Relaxed point defects in CuAlBr4 (P-42c)

Each is one defect in a periodic cell, named by the atoms that it adds and removes. Nearby atoms may have rearranged, and its site needn't be the most stable one. Unless it was free, the lattice is the bulk crystal's, which may come from another functional.

One Br vacancy (Al8Br31Cu8, charge +1), loosely relaxed in r2SCAN:
47
Lattice="-11.5437 0 0 0 -11.5437 0 -5.7719 -5.7719 10.5538" pbc="T T T"
Cu -5.722 -5.807 0.154
Br -10.004 -10.212 1.314
Br -4.308 -10.219 1.29
Br -7.358 -7.162 1.306
Br -1.545 -7.155 1.325
Br -10.013 -4.415 1.346
Br -7.282 -1.406 1.298
Br -1.55 -1.398 1.318
Br -4.193 -4.38 1.364
Al -2.939 -11.58 2.591
Al -8.645 -11.534 2.62
Al -8.673 -5.788 2.649
Al -2.86 -5.787 2.65
Br -9.867 -13.041 3.913
Br -4.251 -12.951 3.918
Br -13.095 -10.237 3.91
Br -7.301 -4.437 3.941
Br -7.32 -10.199 3.952
Br -10.005 -7.165 3.98
Br -4.187 -7.171 3.955
Br -13.09 -4.382 3.958
Cu -11.884 -12.124 4.692
Cu -11.454 -5.653 5.22
Cu -5.749 -11.563 5.294
Cu -5.743 -5.798 5.277
Br -12.961 -13.126 6.589
Br -7.13 -13.09 6.618
Br -4.352 -10.018 6.591
Br -7.118 -7.35 6.594
Br -10.1 -4.18 6.613
Br -4.394 -4.235 6.606
Br -12.891 -7.169 6.654
Al -11.509 -14.403 7.884
Al -5.758 -14.435 7.918
Al -5.74 -8.692 7.891
Al -12.072 -7.826 8.67
Br -12.876 -15.772 9.217
Br -7.142 -15.764 9.234
Br -15.924 -13.103 9.231
Br -10.203 -13.001 9.182
Br -7.128 -10.005 9.207
Br -15.92 -7.336 9.214
Br -9.934 -7.246 9.189
Br -12.798 -9.893 9.265
Cu -11.544 -5.921 10.415
Cu -17.308 -11.559 10.543
Cu -5.786 -5.802 10.512

One Br vacancy (Al8Br31Cu8, charge -1), loosely relaxed in r2SCAN:
47
Lattice="-11.5437 0 0 0 -11.5437 0 -5.7719 -5.7719 10.5538" pbc="T T T"
Cu -11.522 -11.535 0.034
Cu -11.537 -5.78 0.006
Br -4.256 -10.399 1.134
Br -9.977 -10.105 1.319
Br -1.556 -7.159 1.314
Br -4.253 -4.45 1.28
Br -7.348 -7.143 1.351
Br -10.041 -4.416 1.402
Br -1.471 -1.41 1.356
Br -7.426 -1.349 1.394
Al -2.883 -11.571 2.599
Al -2.91 -5.781 2.613
Al -8.623 -11.396 2.706
Al -8.689 -5.808 2.682
Br -4.227 -12.955 3.918
Br -13.189 -10.164 3.913
Br -7.128 -10.046 3.868
Br -4.261 -7.159 3.907
Br -13.113 -4.427 3.932
Br -10.019 -7.173 4.007
Br -7.346 -4.418 3.979
Br -9.981 -12.421 4.284
Cu -5.725 -11.529 5.238
Cu -5.753 -5.782 5.275
Cu -11.647 -5.86 5.367
Cu -11.174 -10.775 5.902
Br -7.092 -13.07 6.599
Br -12.807 -13.037 6.579
Br -4.382 -9.984 6.608
Br -13.053 -7.314 6.632
Br -7.126 -7.308 6.637
Br -10.191 -4.262 6.592
Br -4.375 -4.222 6.596
Al -11.609 -9.125 7.474
Al -11.562 -14.448 7.892
Al -5.728 -14.413 7.911
Al -5.747 -8.656 7.929
Br -10.273 -7.661 8.972
Br -12.9 -15.832 9.203
Br -7.099 -15.747 9.225
Br -15.906 -13.064 9.212
Br -7.13 -10.007 9.216
Br -10.188 -13.149 9.261
Br -13.065 -10.015 9.257
Br -15.936 -7.318 9.252
Cu -11.536 -6.083 10.284
Cu -11.636 -11.532 10.409

One Cu vacancy (Al8Br32Cu7, charge -1), relaxed in r2SCAN:
47
Lattice="-11.5437 0 0 0 -11.5437 0 -5.7719 -5.7719 10.5538" pbc="T T T"
Cu -5.778 -11.552 0.023
Br -9.974 -10.153 1.318
Br -7.326 -7.143 1.319
Br -1.543 -7.139 1.326
Br -10.003 -4.406 1.33
Br -4.225 -4.404 1.324
Br -1.584 -1.407 1.323
Br -4.253 -10.192 1.372
Br -7.303 -1.365 1.373
Al -2.886 -11.629 2.614
Al -8.669 -11.468 2.611
Al -8.669 -5.779 2.632
Al -2.879 -5.77 2.631
Br -10.003 -7.15 3.946
Br -4.221 -7.129 3.946
Br -7.328 -4.42 3.949
Br -9.955 -12.889 3.955
Br -4.252 -12.946 3.974
Br -13.142 -10.209 3.954
Br -7.302 -10.147 3.968
Br -13.093 -4.402 3.952
Cu -11.548 -11.547 5.227
Cu -5.781 -11.547 5.269
Cu -11.541 -5.773 5.273
Cu -5.77 -5.773 5.317
Br -12.899 -13.094 6.607
Br -7.172 -13.068 6.58
Br -10.192 -9.994 6.602
Br -4.38 -10.024 6.571
Br -7.113 -7.363 6.591
Br -12.913 -7.313 6.603
Br -10.171 -4.226 6.604
Br -4.43 -4.182 6.595
Al -11.538 -14.436 7.921
Al -5.85 -14.436 7.933
Al -11.548 -8.651 7.919
Al -5.692 -8.652 7.931
Br -12.909 -15.769 9.225
Br -7.165 -15.733 9.231
Br -15.956 -13.07 9.173
Br -10.171 -13.093 9.232
Br -12.914 -9.99 9.234
Br -7.127 -10.015 9.177
Br -15.913 -7.348 9.22
Br -10.175 -7.315 9.22
Cu -5.768 -11.545 10.522
Cu -11.544 -11.545 10.552

One Al vacancy (Al7Br32Cu8, charge -3), relaxed in r2SCAN:
47
Lattice="-11.5437 0 0 0 -11.5437 0 -5.7719 -5.7719 10.5538" pbc="T T T"
Cu -11.542 -5.81 0.003
Cu -11.554 -11.347 0.209
Cu -5.787 -0.178 0.232
Br -4.156 -10.187 1.255
Br -10.268 -9.82 1.308
Br -7.334 -7.115 1.295
Br -9.992 -4.43 1.302
Br -7.05 -1.735 1.311
Br -1.61 -1.362 1.265
Br -1.542 -7.162 1.357
Br -4.231 -4.394 1.353
Al -2.89 -11.549 2.633
Al -8.66 -5.773 2.638
Al -2.888 -5.776 2.635
Br -4.231 -7.16 3.916
Br -13.097 -4.388 3.922
Br -10.259 -13.274 3.976
Br -4.165 -12.91 4.003
Br -13.171 -10.186 4.013
Br -7.046 -9.804 3.962
Br -9.985 -7.12 3.98
Br -7.334 -4.428 3.98
Cu -11.56 -11.733 5.033
Cu -5.774 -11.357 5.036
Cu -5.771 -5.806 5.266
Cu -11.543 -5.738 5.264
Br -7.099 -13.035 6.428
Br -10.218 -10.049 6.421
Br -12.907 -7.311 6.591
Br -4.405 -4.232 6.592
Br -7.077 -7.265 6.724
Br -10.237 -4.275 6.721
Br -13.006 -13.132 6.762
Br -4.311 -9.951 6.762
Al -5.843 -14.384 7.814
Al -11.469 -8.703 7.814
Al -11.62 -14.472 8.01
Al -5.695 -8.613 8.014
Br -7.234 -15.723 9.06
Br -16.003 -13.045 9.113
Br -12.854 -10.044 9.11
Br -10.084 -7.367 9.065
Br -10.175 -13.085 9.231
Br -7.135 -10.004 9.236
Br -12.876 -15.818 9.4
Br -15.984 -7.269 9.405
Cu -11.545 -11.516 10.552

One interstitial Br atom (Al8Br33Cu8, charge +1), relaxed in r2SCAN:
49
Lattice="-11.5437 0 0 0 -11.5437 0 -5.7719 -5.7719 10.5538" pbc="T T T"
Cu -0.056 -11.536 0.008
Cu -5.718 -11.336 0.287
Br -9.903 -4.167 1.001
Br -1.585 -7.088 1.181
Br -7.266 -6.954 1.202
Br -4.182 -4.328 1.33
Br -7.272 -1.367 1.333
Br -1.575 -1.392 1.329
Br -10.039 -10.21 1.361
Br -4.098 -10.049 1.554
Al -8.598 -5.481 2.383
Al -8.709 -11.628 2.634
Al -2.865 -5.765 2.592
Al -2.828 -11.584 2.74
Br -10.145 -6.891 3.386
Br -10.048 -13.164 3.741
Br -4.234 -7.123 3.884
Br -7.34 -4.301 3.914
Br -4.241 -12.951 3.973
Br -7.431 -10.222 3.971
Br -13.013 -4.526 3.989
Br -12.941 -10.381 4.134
Cu -5.748 -5.712 5.188
Cu -5.799 -11.552 5.268
Cu -11.548 -6.197 5.312
Cu -11.44 -11.911 5.364
Br -10.535 -8.379 6.129
Br -7.126 -7.244 6.512
Br -12.994 -13.331 6.632
Br -7.142 -13.115 6.59
Br -4.411 -9.961 6.555
Br -4.418 -4.191 6.573
Br -10.208 -4.366 6.681
Br -9.869 -11.028 6.788
Br -13.288 -6.709 7.001
Al -5.788 -8.601 7.836
Al -5.78 -14.427 7.922
Al -11.557 -14.545 7.992
Al -11.753 -8.085 8.103
Br -12.781 -9.921 9.026
Br -7.171 -15.754 9.22
Br -15.952 -13.077 9.22
Br -7.164 -9.909 9.166
Br -16 -7.244 9.177
Br -10.144 -13.219 9.301
Br -12.914 -15.635 9.52
Br -10.183 -7.135 9.481
Cu -11.396 -11.466 10.442
Cu -5.752 -11.443 10.487

One interstitial Br atom (Al8Br33Cu8, charge -1), loosely relaxed in r2SCAN:
49
Lattice="-11.5437 0 0 0 -11.5437 0 -5.7719 -5.7719 10.5538" pbc="T T T"
Cu -11.402 -11.617 0.143
Br -3.29 -10.089 1.019
Br -1.512 -7.077 1.231
Br -4.255 -4.405 1.262
Br -7.48 -7.017 1.352
Br -10.195 -4.4 1.438
Br -7.737 -1.765 1.367
Br -10.037 -10.145 1.481
Br -1.271 -1.526 1.521
Br -6.45 -10.27 1.687
Al -2.569 -11.482 2.626
Al -2.909 -5.793 2.553
Al -8.375 -11.387 2.662
Al -8.793 -5.72 2.719
Br -4.23 -12.698 3.752
Br -4.273 -7.199 3.803
Br -13.151 -4.458 3.932
Br -9.873 -12.855 4.005
Br -10.057 -7.17 4.019
Br -7.417 -4.402 4.037
Br -12.931 -10.165 4.132
Br -7.723 -10.214 4.679
Cu -5.729 -11.449 5.224
Cu -5.718 -5.769 5.182
Cu -11.357 -11.594 5.343
Cu -11.603 -5.788 5.319
Br -4.308 -4.127 6.32
Br -12.959 -13.059 6.538
Br -7.039 -13.114 6.621
Br -4.309 -9.968 6.59
Br -12.979 -7.386 6.576
Br -7.064 -7.244 6.621
Br -10.243 -4.229 6.614
Br -10.25 -10.038 6.927
Al -5.597 -14.448 7.813
Al -11.749 -14.52 7.865
Al -5.695 -8.631 7.876
Al -11.688 -8.644 8.039
Br -13.253 -15.943 8.849
Br -6.838 -15.91 9.069
Br -15.833 -13.085 9.177
Br -7.095 -9.97 9.153
Br -15.873 -7.327 9.203
Br -10.428 -13.279 9.33
Br -13.085 -10.011 9.286
Br -10.372 -7.226 9.33
Cu -5.706 -11.547 10.43
Cu -11.645 -11.526 10.547
Cu -12.137 -6.1 10.478

One interstitial Cu atom (Al8Br32Cu9, charge +1), relaxed in r2SCAN:
49
Lattice="-11.5437 0 0 0 -11.5437 0 -5.7719 -5.7719 10.5538" pbc="T T T"
Cu -0.063 -5.718 0.076
Cu -5.717 -0.053 0.065
Br -4.225 -10.158 1.326
Br -1.555 -7.167 1.32
Br -9.96 -4.42 1.309
Br -4.235 -4.408 1.336
Br -7.354 -1.36 1.314
Br -1.544 -1.372 1.334
Br -10.042 -10.161 1.368
Br -7.274 -7.162 1.361
Al -2.887 -11.539 2.637
Al -2.888 -5.784 2.635
Al -8.619 -11.544 2.687
Al -8.694 -5.778 2.684
Br -10.016 -12.883 3.944
Br -4.231 -12.923 3.928
Br -13.11 -10.148 3.943
Br -10.023 -7.178 3.943
Br -4.21 -7.172 3.944
Br -13.086 -4.404 3.926
Br -7.301 -4.437 3.944
Br -7.298 -10.145 3.954
Cu -11.566 -11.499 5.277
Cu -5.726 -11.528 5.268
Cu -11.585 -5.797 5.268
Cu -5.748 -5.817 5.282
Br -12.941 -13.065 6.606
Br -7.112 -13.072 6.607
Br -10.171 -10.007 6.628
Br -4.376 -9.985 6.612
Br -12.936 -7.332 6.615
Br -7.142 -7.308 6.63
Br -10.202 -4.246 6.606
Br -4.368 -4.248 6.604
Al -5.772 -14.47 7.865
Al -11.542 -14.393 7.864
Al -11.547 -8.657 7.918
Al -5.763 -8.659 7.917
Br -12.926 -15.813 9.185
Br -7.13 -15.733 9.245
Br -10.18 -13.132 9.241
Br -15.935 -13.043 9.183
Br -12.933 -9.987 9.233
Br -7.145 -9.996 9.222
Br -15.922 -7.325 9.231
Br -10.168 -7.316 9.223
Cu -14.439 -14.431 10.546
Cu -11.489 -11.49 10.467
Cu -5.821 -5.832 10.479

One interstitial Al atom (Al9Br32Cu8, charge +3), relaxed in r2SCAN:
49
Lattice="-11.5437 0 0 0 -11.5437 0 -5.7719 -5.7719 10.5538" pbc="T T T"
Cu -5.417 -0.489 0.444
Cu -0.39 -5.26 0.49
Br -4.193 -10.199 1.305
Br -9.913 -10.134 1.319
Br -7.399 -7.204 1.318
Br -1.59 -7.125 1.302
Br -9.941 -4.332 1.322
Br -7.364 -1.458 1.339
Br -4.265 -4.342 1.388
Br -1.52 -1.437 1.385
Al -2.84 -11.54 2.654
Al -2.942 -5.783 2.653
Al -8.448 -11.598 2.802
Al -8.862 -5.731 2.793
Br -4.172 -12.935 3.944
Br -10.027 -12.793 3.939
Br -13.071 -10.077 3.876
Br -4.248 -7.245 3.881
Br -7.293 -4.532 3.94
Br -13.149 -4.385 3.935
Br -7.171 -10.121 3.969
Br -10.153 -7.196 3.959
Cu -5.601 -11.509 5.277
Cu -11.575 -11.37 5.272
Cu -5.741 -5.947 5.275
Cu -11.717 -5.804 5.275
Br -7.013 -13.064 6.615
Br -12.959 -12.941 6.591
Br -10.151 -9.944 6.612
Br -7.161 -7.371 6.618
Br -4.346 -4.383 6.588
Br -10.291 -4.256 6.606
Br -4.31 -10.025 6.689
Br -13.012 -7.298 6.669
Al -5.815 -14.639 7.755
Al -11.485 -14.226 7.751
Al -5.769 -8.706 7.908
Al -11.548 -8.605 7.894
Br -12.955 -15.692 9.233
Br -7.223 -15.717 9.22
Br -15.883 -13.179 9.23
Br -10.086 -13.146 9.22
Br -12.888 -9.953 9.249
Br -7.217 -10.014 9.179
Br -10.107 -7.279 9.156
Br -15.963 -7.357 9.255
Cu -11.037 -11.172 10.072
Cu -6.275 -6.145 10.081
Al -14.425 -14.441 10.552

Cu in place of one Al atom (Al7Br32Cu9, charge -2), relaxed in r2SCAN:
48
Lattice="-11.5437 0 0 0 -11.5437 0 -5.7719 -5.7719 10.5538" pbc="T T T"
Cu -11.5 -11.417 0.101
Cu -5.836 -0.108 0.126
Br -4.198 -10.181 1.292
Br -10.061 -10.043 1.283
Br -1.546 -7.15 1.339
Br -7.32 -7.134 1.323
Br -9.995 -4.408 1.323
Br -4.23 -4.401 1.342
Br -7.26 -1.508 1.297
Br -1.56 -1.356 1.303
Cu -8.691 -11.559 2.635
Al -2.886 -11.545 2.632
Al -8.66 -5.773 2.637
Al -2.886 -5.775 2.638
Br -4.23 -7.149 3.934
Br -13.093 -4.4 3.941
Br -10.068 -13.055 3.99
Br -4.193 -12.91 3.973
Br -13.121 -10.185 3.973
Br -7.264 -10.051 3.972
Br -9.989 -7.145 3.953
Br -7.326 -4.409 3.953
Cu -5.816 -11.426 5.141
Cu -11.507 -11.661 5.152
Cu -11.527 -5.772 5.273
Cu -5.781 -5.775 5.273
Br -7.104 -13.081 6.54
Br -10.2 -9.994 6.53
Br -12.914 -7.29 6.622
Br -7.101 -7.333 6.622
Br -10.214 -4.211 6.628
Br -4.391 -4.247 6.615
Br -12.972 -13.072 6.679
Br -4.349 -10.013 6.675
Al -11.584 -14.417 7.94
Al -5.812 -14.434 7.885
Al -11.498 -8.655 7.886
Al -5.726 -8.662 7.941
Br -7.201 -15.776 9.146
Br -15.985 -13.1 9.204
Br -10.158 -13.066 9.209
Br -12.875 -9.983 9.205
Br -7.149 -10.015 9.21
Br -10.125 -7.305 9.151
Br -12.875 -15.767 9.289
Br -15.969 -7.316 9.289
Cu -11.549 -11.541 10.549
Cu -17.31 -11.546 10.551

Al in place of one Cu atom (Al9Br32Cu7, charge +2), loosely relaxed in r2SCAN:
48
Lattice="-11.5437 0 0 0 -11.5437 0 -5.7719 -5.7719 10.5538" pbc="T T T"
Al 0.001 0 -0.001
Cu -11.544 -5.774 0.082
Br -10.061 -10.275 1.268
Br -4.233 -10.141 1.268
Br -1.559 -7.162 1.325
Br -7.322 -7.146 1.335
Br -9.991 -4.385 1.33
Br -4.231 -4.4 1.341
Br -7.314 -1.418 1.273
Br -1.483 -1.277 1.259
Al -8.655 -5.773 2.644
Al -2.895 -5.778 2.644
Al -8.579 -11.719 2.714
Al -2.966 -11.379 2.711
Br -10.057 -12.958 3.94
Br -4.198 -12.895 3.913
Br -7.347 -10.202 3.914
Br -13.03 -10.139 3.936
Br -10 -7.153 3.937
Br -13.096 -4.401 3.941
Br -4.218 -7.178 3.951
Br -7.332 -4.376 3.954
Cu -5.764 -5.769 5.167
Cu -5.77 -11.547 5.269
Cu -11.541 -5.773 5.272
Cu -11.546 -11.55 5.381
Br -12.945 -13.097 6.606
Br -7.116 -13.113 6.637
Br -10.146 -9.991 6.598
Br -4.424 -9.974 6.637
Br -12.915 -7.315 6.616
Br -7.177 -7.25 6.617
Br -4.358 -4.283 6.616
Br -10.17 -4.224 6.614
Al -5.602 -14.348 7.838
Al -5.941 -8.739 7.835
Al -11.544 -14.421 7.911
Al -11.54 -8.665 7.908
Br -12.932 -15.753 9.229
Br -10.166 -13.088 9.217
Br -12.917 -9.993 9.219
Br -10.15 -7.331 9.223
Br -7.043 -15.829 9.287
Br -15.903 -13.086 9.283
Br -7.182 -9.996 9.286
Br -16.045 -7.254 9.286
Cu -11.548 -5.779 10.461
Cu -11.543 -11.545 10.552
